Crystal record: Cd3In2GaBi3S3 (Cm)

This crystal was modelled from CdGaSbS (R3m; itself a constructed crystal) by replacing 66.7% of the Ga by In in an ordered pattern, then replacing Sb by Bi.

We optimised the atoms and lattice with plane-wave r2SCAN in our DFT code, keeping the symmetry. For comparison we relaxed it with PBEsol (our DFT code) and the machine-learned potential MACE-MPA-0.

Computing times, on virtual CPUs of a shared Intel Xeon server
Method | k-points | One run
r2SCAN (our DFT code) | 4×5×5 | 3.7 min on 2 CPUs
r2SCAN (VASP) | 4×5×5 | not given
PBEsol (our DFT code) | 4×5×5 | 2.6 min on 1 CPU
r2SCAN+D3(BJ)+SOC (our DFT code) | 4×5×5 | 4.6 min on 6 CPUs
HSE06 (our DFT code) | 4×5×5 | 5.6 min on 8 CPUs
MACE-MPA-0 | n/a | under 1 s on 1 CPU
One run is the wall time to compute the 12-atom cell from scratch, at fixed geometry with those k-points, plus any analysis of its bands, orbitals and charges, which differs between methods.

The formation energy's elemental references include the S8 molecule. The density of states is a broadened average over interpolated bands, and can be 20% or more from the value at the Fermi level itself.

Formation energy (eV/atom): r2SCAN gives −0.366, PBEsol gives −0.219, MACE-MPA-0 gives −0.267
Volume per atom (Å³): r2SCAN gives 30.76, PBEsol gives 30.09, MACE-MPA-0 gives 31.48
Bulk modulus (GPa): MACE-MPA-0 gives 41
Density of states within 0.4 eV of E_F (states/eV per atom): r2SCAN gives 0.07, PBEsol gives 0.10

It has no band gap in r2SCAN. It has none in HSE06 either.

At 0 K, MACE-MPA-0 finds no imaginary vibration at the zone centre.

The crystal is monoclinic (Cm). Its primitive cell in extended XYZ format, in Å:
12
Lattice="2.2251 -1.2846 -7.1474 -0.0018 -7.7221 0.002 -6.6848 3.8595 -0.0039" pbc="T T T"
S -0.022 -2.582 -0.769
S -4.461 -2.552 -0.771
S -2.217 1.28 -0.915
In -0.004 -2.582 -3.314
In -4.453 -2.568 -3.316
Ga -2.221 1.282 -3.255
Cd 0.004 -0.002 -0.061
Cd -4.454 0.024 -0.077
Cd -2.25 -3.876 -0.075
Bi -0.112 -5.221 -4.347
Bi -4.346 2.509 -4.332
Bi -2.221 -1.155 -4.349